Relaxed point defects in PdTi6Zn (P4mm)

Each is one defect in a periodic cell, named by the atoms that it adds and removes. Nearby atoms may have rearranged, and its site needn't be the most stable one. Unless it was free, the lattice is the bulk crystal's, which may come from another functional.

One Zn vacancy (Pd10Ti60Zn9, net moment 1.1 μB), relaxed in r2SCAN+rVV10:
79
Lattice="-3.0511 9.1532 0 -9.1532 -3.0511 0 6.1021 24.4085 13.9479" pbc="T T T"
Pd -9.134 3.022 0.046
Pd -6.148 3.024 0.032
Pd -12.174 6.124 0.021
Pd -9.154 6.09 0.025
Pd -3.005 6.076 0.05
Pd -3.074 0.032 0.06
Pd -3.038 3.039 0.058
Pd -6.151 6.089 0.051
Ti -4.584 4.573 1.65
Ti -7.619 1.501 1.749
Ti -4.599 1.507 1.722
Ti -7.656 4.58 1.723
Ti -1.492 4.558 1.727
Ti -10.673 7.639 1.661
Ti -7.656 7.628 1.731
Ti -1.53 7.641 1.733
Ti -4.568 7.65 1.711
Ti -4.548 10.692 1.731
Ti -6.088 6.068 3.445
Ti -3.091 6.082 3.444
Ti -6.123 12.239 3.448
Ti 0 6.101 3.477
Ti -6.1 9.155 3.46
Ti -3.005 9.213 3.529
Ti -0.065 9.2 3.537
Ti -9.117 12.222 3.459
Ti -9.199 9.086 3.553
Ti -2.983 12.15 3.554
Zn 1.641 10.638 5.134
Zn -4.691 10.714 5.13
Zn -1.485 13.839 5.135
Zn -4.624 16.67 5.125
Zn -4.613 7.595 5.167
Zn -7.591 10.71 5.173
Zn -7.629 13.733 5.213
Zn -4.616 13.763 5.165
Zn -1.487 16.753 5.172
Ti -2.951 12.148 6.642
Ti -0.062 12.097 6.639
Ti -6.042 18.415 6.629
Ti -3.16 18.366 6.628
Ti -6.103 9.152 6.847
Ti -3.054 15.255 6.834
Ti -6.085 12.228 6.904
Ti 0.022 15.24 6.906
Ti -6.126 15.273 6.903
Ti -0.012 18.285 6.914
Ti -1.481 13.574 8.569
Ti -4.413 13.661 8.58
Ti -4.623 16.937 8.564
Ti -1.701 16.86 8.571
Ti -4.578 19.825 8.616
Ti -1.688 19.778 8.568
Ti -7.472 19.875 8.571
Ti 1.616 20.005 8.575
Ti -1.607 22.716 8.58
Ti 1.533 16.775 8.711
Ti -0.082 18.336 10.443
Ti 3.09 18.399 10.461
Ti 0.006 21.357 10.494
Ti -3.087 24.326 10.461
Ti -6.104 24.417 10.502
Ti 0.088 24.376 10.466
Ti -3.12 18.318 10.622
Ti -6.038 21.339 10.619
Ti -3.071 21.289 10.622
Ti 3.074 21.417 10.625
Ti -1.527 25.942 12.167
Ti -1.498 19.815 12.328
Ti -4.572 22.905 12.336
Ti -1.509 22.895 12.265
Ti 1.507 22.893 12.336
Ti -4.564 25.924 12.27
Ti 1.517 25.956 12.273
Ti -1.541 28.966 12.269
Ti 4.574 22.877 12.437
Ti 1.517 28.962 12.351
Pd -3.018 24.439 13.935
Pd -0.015 24.445 13.933
